Relaxed crystal structures

Cs2S3O10 (C2/c), relaxed in r2SCAN+rVV10:
{"group": "C2/c", "cell": {"a": 13.713, "b": 8.866, "c": 8.624, "beta": 97.78}, "sites": [["Cs", "8f", 0.1464, 0.8358, 0.1305], ["S", "4e", 0, 0.4563, 0.25], ["S", "8f", 0.1236, 0.2502, 0.1027], ["O", "8f", 0.0126, 0.347, 0.1107], ["O", "8f", 0.0895, 0.5358, 0.2958], ["O", "8f", 0.0885, 0.1544, -0.0283], ["O", "8f", 0.1414, 0.1737, 0.2525], ["O", "8f", 0.1929, 0.366, 0.0794]]}

Cs2S4O13 (C2/c), relaxed in r2SCAN+rVV10:
{"group": "C2/c", "cell": {"a": 21.291, "b": 8.209, "c": 8.25, "beta": 117.04}, "sites": [["Cs", "8f", 0.1568, 0.8472, 0.4971], ["S", "8f", 0.0278, 0.2396, 0.4479], ["S", "8f", 0.1707, 0.3246, 0.5064], ["O", "4e", 0, 0.1493, 0.25], ["O", "8f", 0.0631, 0.1096, 0.5706], ["O", "8f", -0.0305, 0.3186, 0.4534], ["O", "8f", 0.0791, 0.37, 0.4462], ["O", "8f", 0.1636, 0.203, 0.3735], ["O", "8f", 0.1972, 0.2669, 0.6903], ["O", "8f", 0.1907, 0.4851, 0.4803]]}

Cs2S4O13 (P-1), relaxed in r2SCAN+rVV10:
{"group": "P-1", "cell": {"a": 7.879, "b": 8.332, "c": 10.357, "alpha": 107.19, "beta": 106.71, "gamma": 93.58}, "sites": [["Cs", "2i", 0.0071, 0.2785, 0.2821], ["Cs", "2i", 0.3323, 0.8276, 0.3075], ["S", "2i", 0.1274, 0.1926, 0.6323], ["S", "2i", 0.2013, 0.4198, 0.9213], ["S", "2i", 0.3324, 0.1452, 0.0266], ["S", "2i", 0.4823, 0.6446, 0.6667], ["O", "2i", 0.0046, 0.296, 0.5787], ["O", "2i", 0.0191, 0.4408, 0.8667], ["O", "2i", 0.0517, 0.0669, 0.6789], ["O", "2i", 0.1834, 0.2706, 0.991], ["O", "2i", 0.2375, 0.04, 0.0782], ["O", "2i", 0.2616, 0.1485, 0.5653], ["O", "2i", 0.2759, 0.3408, 0.7995], ["O", "2i", 0.2988, 0.5664, 0.6201], ["O", "2i", 0.3303, 0.5585, 0.0252], ["O", "2i", 0.3813, 0.074, 0.9024], ["O", "2i", 0.3834, 0.4649, 0.328], ["O", "2i", 0.4794, 0.2059, 0.3687], ["O", "2i", 0.4944, 0.2666, 0.142]]}

Cs2S6O19 (C2/c), no spin, relaxed in r2SCAN+rVV10:
{"group": "C2/c", "cell": {"a": 26.45, "b": 8.391, "c": 8.2, "beta": 103.07}, "sites": [["Cs", "8f", 0.1805, 0.8561, 0.5573], ["S", "8f", 0.0514, 0.2313, 0.2251], ["S", "8f", 0.0879, 0.2553, 0.5878], ["S", "8f", 0.1936, 0.3331, 0.561], ["O", "4e", 0, 0.3269, 0.25], ["O", "8f", 0.0362, 0.1006, 0.1168], ["O", "8f", 0.0853, 0.3521, 0.1946], ["O", "8f", 0.073, 0.1551, 0.4059], ["O", "8f", 0.113, 0.1332, 0.6973], ["O", "8f", 0.0421, 0.3309, 0.6089], ["O", "8f", 0.1266, 0.3812, 0.556], ["O", "8f", 0.188, 0.2163, 0.4292], ["O", "8f", 0.2122, 0.2726, 0.7278], ["O", "8f", 0.2098, 0.49, 0.5265]]}

Cs2S3O10 (P-1), relaxed in r2SCAN+rVV10:
{"group": "P-1", "cell": {"a": 8.755, "b": 8.716, "c": 7.572, "alpha": 64.7, "beta": 85.66, "gamma": 94.97}, "sites": [["Cs", "2i", 0.6255, 0.8074, 0.6906], ["Cs", "2i", 0.1495, 0.449, 0.7228], ["S", "2i", 0.4164, 0.6347, 0.25], ["S", "2i", 0.764, 0.0901, 0.9107], ["S", "2i", 0.8828, 0.1394, 0.2402], ["O", "2i", 0.7324, 0.47, 0.699], ["O", "2i", 0.6148, 0.1715, 0.9359], ["O", "2i", 0.5313, 0.5881, 0.1419], ["O", "2i", 0.8144, 0.1467, 0.7065], ["O", "2i", 0.4679, 0.6819, 0.3982], ["O", "2i", 0.7284, 0.9113, 0.0365], ["O", "2i", 0.738, 0.1955, 0.2761], ["O", "2i", 0.8887, 0.1741, 0.9899], ["O", "2i", 0.9804, 0.7436, 0.7893], ["O", "2i", 0.1094, 0.0402, 0.6554]]}

K2S3O10 (P-1), relaxed in r2SCAN+rVV10:
{"group": "P-1", "cell": {"a": 7.467, "b": 9.355, "c": 7.201, "alpha": 69, "beta": 80.27, "gamma": 98.55}, "sites": [["K", "2i", 0.6811, 0.765, 0.6813], ["K", "2i", 0.137, 0.4947, 0.7294], ["S", "2i", 0.4284, 0.642, 0.2731], ["S", "2i", 0.7976, 0.1301, 0.802], ["S", "2i", 0.8541, 0.1788, 0.178], ["O", "2i", 0.7498, 0.4652, 0.6828], ["O", "2i", 0.6063, 0.1748, 0.8557], ["O", "2i", 0.5752, 0.6319, 0.1244], ["O", "2i", 0.8913, 0.2189, 0.5913], ["O", "2i", 0.479, 0.6588, 0.4502], ["O", "2i", 0.7577, 0.9632, -0.1175], ["O", "2i", 0.6884, 0.2402, 0.188], ["O", "2i", 0.9186, 0.1959, 0.9235], ["O", "2i", 0.9794, 0.7125, 0.8368], ["O", "2i", 0.1671, -0.0155, 0.7003]]}

Cs2S6O19 (P-1), relaxed in r2SCAN+rVV10:
{"group": "P-1", "cell": {"a": 8.028, "b": 8.313, "c": 13.687, "alpha": 102.67, "beta": 72.66, "gamma": 93.34}, "sites": [["Cs", "2i", 0.6717, 0.5487, 0.361], ["Cs", "2i", 0.0555, 0.9256, 0.639], ["S", "2i", 0.2398, 0.2869, 0.1249], ["S", "2i", 0.1995, 0.2744, 0.9215], ["S", "2i", 0.1885, 0.6373, 0.1873], ["S", "2i", 0.3434, 0.9335, 0.8489], ["S", "2i", 0.1316, 0.6001, 0.4013], ["S", "2i", 0.5366, 0.9651, 0.6303], ["O", "2i", 0.3182, 0.285, 0.0015], ["O", "2i", 0.1269, 0.1515, 0.1397], ["O", "2i", 0.0264, 0.323, 0.9795], ["O", "2i", 0.3846, 0.3199, 0.1644], ["O", "2i", 0.3068, 0.3523, 0.8431], ["O", "2i", 0.1137, 0.4455, 0.1632], ["O", "2i", 0.1912, 0.0828, 0.8758], ["O", "2i", 0.0288, 0.728, 0.2235], ["O", "2i", 0.2604, 0.7987, 0.7987], ["O", "2i", 0.3249, 0.6598, 0.0986], ["O", "2i", 0.3781, 0.9381, 0.9446], ["O", "2i", 0.2654, 0.6358, 0.2776], ["O", "2i", 0.5029, 0.9951, 0.7724], ["O", "2i", 0.0695, 0.4357, 0.3726], ["O", "2i", 0.411, 0.0802, 0.6283], ["O", "2i", 0.0013, 0.7284, 0.4352], ["O", "2i", 0.5, 0.7933, 0.5996], ["O", "2i", 0.2653, 0.6188, 0.4531], ["O", "2i", 0.716, 1.0129, 0.6029]]}

Cs2S8O25 (P-1), relaxed in r2SCAN+rVV10:
{"group": "P-1", "cell": {"a": 7.903, "b": 8.439, "c": 17.19, "alpha": 95.7, "beta": 74.69, "gamma": 96.49}, "sites": [["Cs", "2i", 0.645, 0.5803, 0.3863], ["Cs", "2i", 0.0515, 0.8873, 0.6132], ["S", "2i", 0.2227, 0.3976, 0.2041], ["S", "2i", 0.2953, 0.1147, 0.9841], ["S", "2i", 0.2454, 0.1679, 0.8283], ["S", "2i", 0.1898, 0.4294, 0.0436], ["S", "2i", 0.1541, 0.7222, 0.2595], ["S", "2i", 0.4034, 0.8616, 0.7671], ["S", "2i", 0.1119, 0.6284, 0.4231], ["S", "2i", 0.547, 0.9379, 0.5932], ["O", "2i", 0.3051, 0.4361, 0.1108], ["O", "2i", 0.3626, 0.1752, 0.8934], ["O", "2i", 0.1136, 0.2519, 0.2084], ["O", "2i", 0.196, 0.9655, 0.9838], ["O", "2i", 0.0692, 0.1909, 0.8694], ["O", "2i", 1.0237, 0.4839, 0.0815], ["O", "2i", 0.3665, 0.428, 0.2394], ["O", "2i", 0.4429, 0.155, 0.0158], ["O", "2i", 0.3518, 0.2658, 0.7685], ["O", "2i", 0.3123, 0.4916, 0.9758], ["O", "2i", 0.0889, 0.5331, 0.2352], ["O", "2i", 0.1464, 0.2389, 0.0275], ["O", "2i", 0.2415, 0.986, 0.7932], ["O", "2i", -0.0119, 0.7867, 0.2887], ["O", "2i", 0.3106, 0.7255, 0.737], ["O", "2i", 0.2847, 0.7806, 0.1929], ["O", "2i", 0.472, 0.8624, 0.8352], ["O", "2i", 0.2388, 0.7057, 0.3287], ["O", "2i", 0.5453, 0.944, 0.7003], ["O", "2i", 0.0479, 0.4715, 0.3962], ["O", "2i", 0.4226, 0.0518, 0.5962], ["O", "2i", 0.9805, 0.7398, 0.453], ["O", "2i", 0.4927, 0.7734, 0.5743], ["O", "2i", 0.2529, 0.6378, 0.4619], ["O", "2i", 0.7301, 0.9893, 0.564]]}

Cs2S8O25 (P1), relaxed in r2SCAN+rVV10:
{"group": "P1", "cell": {"a": 8.114, "b": 7.529, "c": 11.42, "alpha": 60.49, "beta": 83.94, "gamma": 78.45}, "sites": [["Cs", "1a", 0.7304, 0.4219, 0.3604], ["Cs", "1a", 0.2441, 0.6106, 0.6272], ["S", "1a", 0.154, 0.0954, 0.9754], ["S", "1a", 0.8935, 0.8473, 0.0407], ["S", "1a", 0.1354, 0.0439, 0.2418], ["S", "1a", 0.8969, 0.9372, 0.765], ["S", "1a", 0.3278, 0.3733, 0.1675], ["S", "1a", 0.646, 0.6747, 0.822], ["S", "1a", 0.2407, 0.2832, 0.4551], ["S", "1a", 0.7004, 0.7869, 0.5299], ["O", "1a", 0.0892, 0.8781, 0.0261], ["O", "1a", 0.3299, 0.0387, 0.9913], ["O", "1a", 0.906, 0.6353, 0.0803], ["O", "1a", 0.0739, 0.248, 0.8531], ["O", "1a", 0.8016, 0.9404, 0.1144], ["O", "1a", 0.0682, 0.1597, 0.0846], ["O", "1a", 0.8293, 0.9888, 0.8899], ["O", "1a", 1.0092, 0.1349, 0.3006], ["O", "1a", 0.7945, 0.0969, 0.6581], ["O", "1a", 0.1736, 0.8271, 0.2901], ["O", "1a", 0.0751, 0.9086, 0.7619], ["O", "1a", 0.3067, 0.118, 0.2227], ["O", "1a", 0.8507, 0.7203, 0.8163], ["O", "1a", 0.5012, 0.3463, 0.191], ["O", "1a", 0.6805, 0.4613, 0.8606], ["O", "1a", 0.26, 0.4846, 0.0359], ["O", "1a", 0.5551, 0.754, 0.9042], ["O", "1a", 0.2123, 0.4235, 0.2639], ["O", "1a", 0.5925, 0.8152, 0.677], ["O", "1a", 0.077, 0.3674, 0.4839], ["O", "1a", 0.656, 0.9984, 0.4305], ["O", "1a", 0.272, 0.0715, 0.4846], ["O", "1a", 0.8718, 0.7116, 0.5735], ["O", "1a", 0.3793, 0.3664, 0.466], ["O", "1a", 0.6096, 0.6404, 0.5311]]}

Cs2S8O25 (P1), relaxed in r2SCAN+rVV10:
{"group": "P1", "cell": {"a": 9.265, "b": 7.787, "c": 10.169, "alpha": 52.77, "beta": 78.84, "gamma": 68.61}, "sites": [["Cs", "1a", 0.6329, 0.4825, 0.2958], ["Cs", "1a", 0.3305, 0.6439, 0.6493], ["S", "1a", 0.1542, 0.0624, 0.9892], ["S", "1a", 0.8391, 0.0625, 0.9978], ["S", "1a", 0.092, 0.1463, 0.2342], ["S", "1a", 0.8973, 0.9454, 0.7649], ["S", "1a", 0.3343, 0.3392, 0.1755], ["S", "1a", 0.5763, 0.9399, 0.7772], ["S", "1a", 0.1793, 0.381, 0.4504], ["S", "1a", 0.7834, 0.7534, 0.5225], ["O", "1a", 0.024, 0.9387, 0.0584], ["O", "1a", 0.5254, 0.1427, 0.7703], ["O", "1a", 0.9831, 0.3332, 0.229], ["O", "1a", 0.148, 0.2052, 0.8146], ["O", "1a", 0.7776, 0.8806, 0.1053], ["O", "1a", 0.0872, 0.2361, 0.0404], ["O", "1a", 0.8481, 0.1308, 0.8163], ["O", "1a", 0.0847, 0.922, 0.3409], ["O", "1a", 0.8703, 0.1014, 0.5912], ["O", "1a", 0.2894, 0.8904, 0.0863], ["O", "1a", 0.047, 0.7937, 0.8379], ["O", "1a", 0.2638, 0.1182, 0.256], ["O", "1a", 0.7798, 0.8182, 0.8543], ["O", "1a", 0.4757, 0.2159, 0.27], ["O", "1a", 0.7832, 0.2688, 0.9824], ["O", "1a", 0.3343, 0.4449, 0.0027], ["O", "1a", 0.5292, 0.7491, 0.9096], ["O", "1a", 0.2133, 0.4842, 0.2191], ["O", "1a", 0.5956, 0.9746, 0.6189], ["O", "1a", 0.0203, 0.5172, 0.4237], ["O", "1a", 0.7809, 0.9648, 0.3699], ["O", "1a", 0.2138, 0.1425, 0.5311], ["O", "1a", 0.8918, 0.6466, 0.6525], ["O", "1a", 0.2936, 0.4533, 0.4647], ["O", "1a", 0.6831, 0.6382, 0.5405]]}
